Relaxed structures: VMnCo4Ga2

One point defect at a time was put into VMnCo4Ga2: Co-on-V antisite; Ga vacancy. The perfect cell has 32 atoms. Its lattice was held, and the atoms relaxed.

VMnCo4Ga2 (R-3m), spin-polarized, relaxed in r2SCAN:
{"group": "R-3m", "cell": {"a": 4.034, "c": 19.744}, "sites": [["Co", "6c", 0, 0, 0.1224], ["Co", "6c", 0, 0, 0.3729], ["Ga", "6c", 0, 0, 0.2481], ["Mn", "3b", 0, 0, 0.5], ["V", "3a", 0, 0, 0]]}

VMnCo4Ga2 (R-3m), spin-polarized, relaxed in PBEsol:
{"group": "R-3m", "cell": {"a": 4.006, "c": 19.606}, "sites": [["Co", "6c", 0, 0, 0.1229], ["Co", "6c", 0, 0, 0.3732], ["Ga", "6c", 0, 0, 0.2484], ["Mn", "3b", 0, 0, 0.5], ["V", "3a", 0, 0, 0]]}

A neutral Co-on-V antisite in VMnCo4Ga2 (R-3m), 32-atom cell, spin-polarized, relaxed in r2SCAN (doubtful):
{"group": "R-3m", "cell": {"a": 8.068, "c": 19.744}, "sites": [["Co", "3a", 0, 0, 0], ["Co", "6c", 0, 0, 0.1223], ["Co", "6c", 0, 0, 0.373], ["Co", "18h", 0.0003, 0.5002, 0.1224], ["Co", "18h", 0.0014, 0.5007, 0.6273], ["Ga", "6c", 0, 0, 0.2479], ["Ga", "18h", 0.0006, 0.5003, 0.2477], ["Mn", "3b", 0, 0, 0.5], ["Mn", "9d", 0, 0.5, 0.5], ["V", "9e", 0, 0.5, 0]]}

A neutral Co-on-V antisite in VMnCo4Ga2 (R-3m), 32-atom cell, spin-polarized, relaxed in PBEsol:
{"group": "R-3m", "cell": {"a": 8.012, "c": 19.606}, "sites": [["Co", "3a", 0, 0, 0], ["Co", "6c", 0, 0, 0.1236], ["Co", "6c", 0, 0, 0.3738], ["Co", "18h", 0.001, 0.5005, 0.123], ["Co", "18h", 0.0012, 0.5006, 0.3733], ["Ga", "6c", 0, 0, 0.2483], ["Ga", "18h", 0.0019, 0.5009, 0.7513], ["Mn", "3b", 0, 0, 0.5], ["Mn", "9d", 0, 0.5, 0.5], ["V", "9e", 0, 0.5, 0]]}

A neutral Ga vacancy in VMnCo4Ga2 (R-3m), 32-atom cell, spin-polarized, relaxed in r2SCAN (doubtful):
{"group": "R3m", "cell": {"a": 8.068, "c": 19.744}, "sites": [["Co", "3a", 0, 0, 0.1224], ["Co", "3a", 0, 0, 0.3724], ["Co", "3a", 0, 0, 0.6307], ["Co", "3a", 0, 0, 0.876], ["Co", "9b", 0.0003, 0.5001, 0.627], ["Co", "9b", 0.0007, 0.5003, 0.8773], ["Co", "9b", 0.0071, 0.5036, 0.3739], ["Co", "9b", 0.1719, 0.3439, 0.4544], ["Ga", "3a", 0, 0, 0.2481], ["Ga", "9b", 0.0002, 0.5001, 0.2478], ["Ga", "9b", 0.167, 0.334, 0.0854], ["Mn", "3a", 0, 0, 0.4997], ["Mn", "9b", 0.0026, 0.5013, 0.4995], ["V", "3a", 0, 0, 0], ["V", "9b", 0.1684, 0.3368, 0.3345]]}

A neutral Ga vacancy in VMnCo4Ga2 (R-3m), 32-atom cell, spin-polarized, relaxed in PBEsol:
{"group": "R3m", "cell": {"a": 8.012, "c": 19.606}, "sites": [["Co", "3a", 0, 0, 0.1223], ["Co", "3a", 0, 0, 0.3725], ["Co", "3a", 0, 0, 0.6312], ["Co", "3a", 0, 0, 0.8737], ["Co", "9b", 0.0003, 0.5001, 0.6266], ["Co", "9b", 0.0006, 0.5003, 0.877], ["Co", "9b", 0.0102, 0.5051, 0.3748], ["Co", "9b", 0.1739, 0.3477, 0.4545], ["Ga", "3a", 0, 0, 0.2481], ["Ga", "9b", 0.0001, 0.5001, 0.2482], ["Ga", "9b", 0.1674, 0.3347, 0.0851], ["Mn", "3a", 0, 0, 0.4995], ["Mn", "9b", 0.002, 0.501, 0.4996], ["V", "3a", 0, 0, 0.0001], ["V", "9b", 0.1687, 0.3374, 0.3345]]}
